Relaxed point defects in CsGaSTe (C2/c)

Each is one defect in a periodic cell, named by the atoms that it adds and removes. Nearby atoms may have rearranged, and its site needn't be the most stable one. Unless it was free, the lattice is the bulk crystal's, which may come from another functional.

Ga in place of one Te atom (Cs16Ga17S16Te15, charge -1), relaxed in r2SCAN:
64
Lattice="11.4777 0 0.0066 0 11.4784 0 -2.8598 0 16.9791" pbc="T T T"
Te 5.032 2.169 1.26
Te 10.77 7.898 1.269
Te 7.898 5.023 1.486
Te 2.169 10.755 1.473
Cs 2.16 5.047 1.971
Cs 7.897 10.788 1.975
Cs 10.752 2.148 2.052
Cs 5.017 7.885 2.061
Ga 3.666 0.789 3.003
Ga 6.387 3.536 3.021
Ga 9.395 6.531 3.018
Ga 0.658 9.269 3.011
S 2.295 2.171 4.219
S 8.029 7.908 4.245
S 10.751 10.633 4.235
S 5.039 10.913 4.247
S 7.736 2.166 4.273
S 5.015 4.899 4.255
S -0.718 5.177 4.259
S 2.004 7.886 4.256
Ga 6.381 0.794 5.519
Ga 3.638 3.535 5.482
Ga 0.642 6.531 5.516
Ga 9.387 9.279 5.486
Cs -0.723 2.162 6.399
Cs 5.031 7.888 6.476
Cs 2.164 10.759 6.473
Cs 7.877 5.044 6.553
Te 2.15 5.021 7.042
Te 7.898 10.769 7.042
Te 4.983 2.165 7.246
Te -0.729 7.928 7.244
Ga 0.71 0.707 9.711
Te 9.361 3.566 9.758
Te 3.61 9.319 9.757
Te 6.46 6.452 9.999
Cs 6.476 0.695 10.532
Cs 0.734 6.436 10.53
Cs 3.654 3.65 10.649
Cs 9.257 9.257 10.655
Ga -0.595 2.045 11.396
Ga 2.064 10.855 11.371
Ga 8 4.904 11.476
Ga 4.939 7.988 11.502
S 3.6 0.594 12.725
S -2.143 0.817 12.722
S 0.624 3.58 12.741
S 0.832 9.315 12.707
S 6.621 3.566 12.753
S -2.143 6.278 12.761
S 3.589 6.613 12.769
S 6.313 9.32 12.787
Ga 7.991 2.168 13.963
Ga -0.733 4.922 13.973
Ga 2.178 7.986 13.963
Ga 4.936 10.727 13.977
Cs 0.721 0.697 14.905
Cs 3.596 3.582 14.901
Cs -2.122 9.34 14.904
Cs 6.454 6.427 14.97
Te 6.468 0.716 15.544
Te 0.725 6.46 15.544
Te -2.116 3.536 15.72
Te 3.544 9.354 15.729

Ga in place of one Te atom (Cs16Ga17S16Te15, charge -3), loosely relaxed in r2SCAN:
64
Lattice="11.4777 0 0.0066 0 11.4784 0 -2.8598 0 16.9791" pbc="T T T"
Te 5.02 2.172 1.23
Te 10.758 7.891 1.244
Te 2.138 10.753 1.39
Te 7.86 5.038 1.455
Cs 2.165 5.024 1.975
Cs 7.904 10.762 1.98
Cs 10.735 2.148 2.067
Cs 4.989 7.887 2.064
Ga 3.636 0.774 2.964
Ga 6.378 3.523 3.003
Ga 9.389 6.516 3.003
Ga 0.666 9.273 2.97
S 7.749 2.148 4.221
S 2.278 2.161 4.21
S 10.763 5.144 4.233
S 2.011 7.874 4.201
S 10.765 10.632 4.212
S 5.037 10.903 4.206
S 5.012 4.877 4.256
S 8.047 7.9 4.265
Ga 6.393 0.769 5.474
Ga 3.633 3.501 5.484
Ga 0.655 6.514 5.478
Ga 9.42 9.279 5.493
Cs -0.684 2.129 6.541
Cs 5.037 7.896 6.536
Cs 7.906 5.013 6.577
Cs 2.156 10.763 6.565
Te 2.156 5.018 7.023
Te 7.921 10.784 7.023
Te 5.018 2.133 7.221
Te -0.678 7.917 7.228
Ga 0.713 0.721 9.526
Te 9.351 3.57 9.765
Te 3.607 9.306 9.755
Te 6.468 6.445 10.043
Cs 6.484 0.693 10.575
Cs 3.494 3.474 10.613
Cs 0.736 6.426 10.575
Cs 9.415 9.388 10.662
Ga -0.507 1.918 11.282
Ga 1.945 10.961 11.25
Ga 8.019 4.89 11.504
Ga 4.923 7.992 11.511
S 0.863 9.31 12.74
S 3.591 0.55 12.751
S -2.149 0.827 12.759
S 0.589 3.561 12.764
S 6.623 3.568 12.79
S -2.141 6.274 12.803
S 3.596 6.598 12.793
S 6.308 9.31 12.814
Ga 7.991 2.155 14.008
Ga -0.729 4.899 14.018
Ga 2.177 7.974 14
Ga 4.931 10.726 14.021
Cs 0.723 0.691 14.835
Cs 3.587 3.562 14.811
Cs -2.117 9.332 14.834
Cs 6.454 6.424 14.936
Te 6.455 0.726 15.623
Te 0.732 6.445 15.614
Te -2.156 3.556 15.786
Te 3.58 9.305 15.785

Ga in place of one Te atom (Cs16Ga17S16Te15, charge +2, atomic moments summing to 0.5 μB), relaxed in r2SCAN:
64
Lattice="11.4777 0 0.0066 0 11.4784 0 -2.8598 0 16.9791" pbc="T T T"
Te 5.026 2.149 1.241
Te 10.832 7.838 1.264
Te 7.926 4.972 1.486
Te 2.158 10.753 1.468
Cs 2.154 4.998 2.014
Cs 10.77 2.135 2.146
Cs 7.913 10.759 2.061
Cs 5.022 7.873 2.154
Ga 3.665 0.778 3.006
Ga 6.39 3.497 3.017
Ga 9.42 6.497 3.016
Ga 0.683 9.238 3.02
S 2.299 2.152 4.23
S 5.022 4.871 4.234
S 8.048 7.876 4.222
S -0.706 10.595 4.234
S 5.031 10.897 4.241
S 7.755 2.136 4.253
S -0.692 5.143 4.253
S 2.037 7.869 4.26
Ga 6.395 0.771 5.494
Ga 3.662 3.51 5.478
Ga 0.668 6.508 5.498
Ga 9.404 9.234 5.478
Cs -0.703 2.126 6.379
Cs 5.046 7.868 6.386
Cs 2.157 10.759 6.449
Cs 7.884 5.025 6.462
Te 2.165 4.997 7.037
Te 7.899 10.731 7.023
Te 5.022 2.147 7.234
Te -0.726 7.872 7.232
Te 9.34 3.589 9.809
Te 3.625 9.314 9.773
Te 0.757 0.692 9.91
Te 6.465 6.467 10.058
Cs 6.441 0.629 10.396
Cs 0.802 6.479 10.398
Cs 3.617 3.602 10.494
Cs 9.326 9.312 10.495
Ga -0.712 2.179 11.425
Ga 7.981 4.963 11.494
Ga 2.239 10.694 11.491
Ga 4.942 7.989 11.569
S 3.594 0.627 12.72
S -2.031 0.777 12.713
S 0.69 3.475 12.726
S 0.818 9.337 12.704
S 3.552 6.622 12.786
S 6.304 9.358 12.817
S 6.759 3.688 13.021
S 9.263 6.179 13.016
Ga 7.972 1.948 13.859
Ga -0.497 4.929 13.884
Ga 2.178 8.014 13.963
Ga 4.916 10.745 13.979
Ga 8.483 4.476 14.936
Cs 0.699 0.705 15.043
Cs 3.669 3.55 15.01
Cs -2.09 9.274 15.008
Cs 5.954 6.885 15.274
Te 6.547 0.713 15.578
Te 0.76 6.39 15.57
Te 3.391 9.521 15.744

Ga in place of one Te atom (Cs16Ga17S16Te15, charge -2, atomic moments summing to 0.3 μB), relaxed in r2SCAN:
64
Lattice="11.4777 0 0.0066 0 11.4784 0 -2.8598 0 16.9791" pbc="T T T"
Te 5.031 2.164 1.24
Te 10.771 7.892 1.253
Te 2.152 10.759 1.44
Te 7.879 5.035 1.471
Cs 2.17 5.03 1.964
Cs 7.909 10.769 1.966
Cs 10.74 2.146 2.059
Cs 5.003 7.881 2.058
Ga 3.658 0.781 2.976
Ga 6.385 3.531 3.009
Ga 9.396 6.524 3.007
Ga 0.663 9.267 2.996
S 2.297 2.157 4.21
S 7.751 2.156 4.234
S 5.015 4.889 4.249
S -0.714 5.159 4.231
S 2.015 7.88 4.226
S 8.037 7.898 4.243
S 10.758 10.627 4.225
S 5.037 10.908 4.215
Ga 6.392 0.785 5.481
Ga 3.645 3.515 5.479
Ga 0.647 6.525 5.48
Ga 9.405 9.267 5.484
Cs -0.705 2.14 6.489
Cs 5.036 7.884 6.529
Cs 2.164 10.753 6.533
Cs 7.893 5.019 6.578
Te 2.151 5.023 7.01
Te 7.891 10.757 7.014
Te 5.009 2.142 7.225
Te -0.715 7.898 7.23
Ga 0.715 0.714 9.61
Te 9.351 3.569 9.77
Te 3.616 9.3 9.759
Te 6.466 6.447 10.029
Cs 6.476 0.691 10.564
Cs 3.522 3.508 10.63
Cs 0.731 6.427 10.563
Cs 9.386 9.368 10.644
Ga -0.548 1.967 11.34
Ga 2.001 10.906 11.305
Ga 8.007 4.896 11.496
Ga 4.934 7.982 11.511
S 0.85 9.303 12.734
S 3.597 0.564 12.753
S 9.325 0.815 12.762
S 0.598 3.568 12.77
S 6.617 3.566 12.778
S -2.142 6.27 12.792
S 3.597 6.591 12.782
S 6.312 9.309 12.808
Ga 7.982 2.156 13.984
Ga -0.733 4.91 14.008
Ga 2.18 7.964 13.973
Ga 4.934 10.718 14.003
Cs 3.59 3.564 14.841
Cs 0.723 0.687 14.858
Cs 6.453 6.424 14.94
Cs -2.122 9.33 14.854
Te 6.458 0.713 15.586
Te 0.731 6.453 15.583
Te -2.143 3.539 15.75
Te 3.556 9.318 15.748

Ga in place of one Cs atom (Cs15Ga17S16Te16, charge +2), loosely relaxed in r2SCAN:
64
Lattice="11.4777 0 0.0066 0 11.4784 0 -2.8598 0 16.9791" pbc="T T T"
Te 4.862 2.256 1.288
Te 10.844 7.767 1.287
Te 7.862 4.887 1.421
Te 2.013 10.736 1.414
Cs 2.201 5.108 1.796
Cs 7.854 10.748 1.904
Cs 10.68 2.079 2.008
Cs 4.996 7.878 1.984
Ga 3.817 0.461 2.733
Ga 9.068 6.695 2.736
Ga 6.363 3.476 3.049
Ga 0.598 9.259 3.051
S 7.711 2.09 4.209
S 10.68 10.613 4.201
S 2.199 2.346 4.334
S 5.057 4.925 4.273
S -0.545 5.128 4.342
S 7.968 7.814 4.295
S 2.046 7.974 4.291
S 4.911 10.847 4.312
Ga 0.877 3.783 5.305
Ga 6.392 0.739 5.477
Ga 9.331 9.295 5.47
Ga 3.871 3.545 5.568
Ga 0.662 6.789 5.581
Cs 8.024 4.77 6.597
Cs 5.112 7.945 6.551
Cs 1.831 10.976 6.637
Te 7.819 10.706 7.018
Te 2.145 5.034 7.136
Te 4.984 2.041 7.264
Te -0.858 7.902 7.266
Te 3.558 9.272 9.743
Te 9.367 3.532 9.79
Te 0.718 0.697 10.012
Te 6.451 6.393 9.957
Cs 6.487 0.653 10.593
Cs 3.563 3.508 10.748
Cs 0.671 6.398 10.663
Cs 9.308 9.33 10.691
Ga 7.973 4.896 11.508
Ga 4.946 7.912 11.491
Ga 2.207 10.649 11.513
Ga -0.785 2.18 11.56
S 3.593 0.514 12.762
S 9.314 0.823 12.801
S 0.562 3.54 12.824
S 6.593 3.535 12.752
S 9.302 6.275 12.786
S 3.58 6.56 12.751
S 0.849 9.28 12.76
S 6.302 9.27 12.751
Ga 7.933 2.182 14.019
Ga -0.815 4.916 14.026
Ga 2.213 7.917 13.985
Ga 4.954 10.639 14.002
Cs 3.595 3.522 14.81
Cs -2.166 9.274 14.789
Cs 0.709 0.634 14.904
Cs 6.436 6.383 14.898
Te 0.705 6.432 15.537
Te 6.441 0.664 15.557
Te -2.199 3.556 15.784
Te 3.587 9.258 15.757

Ga in place of one Cs atom (Cs15Ga17S16Te16, charge +1, atomic moments summing to 0.6 μB), relaxed in r2SCAN:
64
Lattice="11.4777 0 0.0066 0 11.4784 0 -2.8598 0 16.9791" pbc="T T T"
Te 4.904 2.211 1.291
Te 10.806 7.806 1.291
Te 7.908 4.913 1.466
Te 2.034 10.795 1.459
Cs 2.221 5.138 1.869
Cs 10.681 2.075 2.047
Cs 5.013 7.902 2.025
Cs 7.839 10.742 1.966
Ga 9.316 6.497 2.941
Ga 3.595 0.725 2.952
Ga 6.385 3.473 3.028
Ga 0.604 9.277 3.029
S 7.715 2.082 4.226
S 2.26 2.394 4.199
S -0.504 5.177 4.21
S 10.678 10.608 4.219
S 5.115 4.946 4.268
S 8.029 7.776 4.279
S 2.068 8.015 4.285
S 4.869 10.923 4.299
Ga 6.352 0.76 5.487
Ga 3.814 3.579 5.482
Ga 0.689 6.724 5.495
Ga 9.349 9.249 5.477
Ga 0.468 3.373 5.579
Cs 8.034 4.787 6.53
Cs 5.084 7.918 6.486
Cs 1.848 10.969 6.574
Te 2.107 4.998 7.016
Te 7.839 10.724 6.998
Te 4.957 2.127 7.246
Te -0.784 7.864 7.247
Te 3.563 9.281 9.731
Te 9.374 3.523 9.769
Te 0.702 0.707 10.004
Te 6.448 6.389 9.954
Cs 6.478 0.674 10.518
Cs 0.68 6.398 10.579
Cs 9.319 9.322 10.607
Cs 3.575 3.523 10.673
Ga 7.971 4.881 11.494
Ga 4.949 7.921 11.483
Ga 2.21 10.658 11.498
Ga -0.791 2.188 11.559
S 6.583 3.535 12.745
S 3.583 6.561 12.734
S 0.855 9.282 12.741
S 6.31 9.273 12.748
S 3.599 0.503 12.762
S 9.307 0.829 12.797
S 0.569 3.542 12.816
S 9.304 6.256 12.773
Ga 7.929 2.191 14.023
Ga -0.811 4.908 14.03
Ga 2.221 7.925 13.973
Ga 4.96 10.629 14.012
Cs 3.595 3.537 14.899
Cs -2.161 9.285 14.874
Cs 0.709 0.642 14.979
Cs 6.434 6.398 14.967
Te 0.727 6.431 15.517
Te 6.451 0.661 15.555
Te -2.192 3.547 15.787
Te 3.581 9.259 15.757
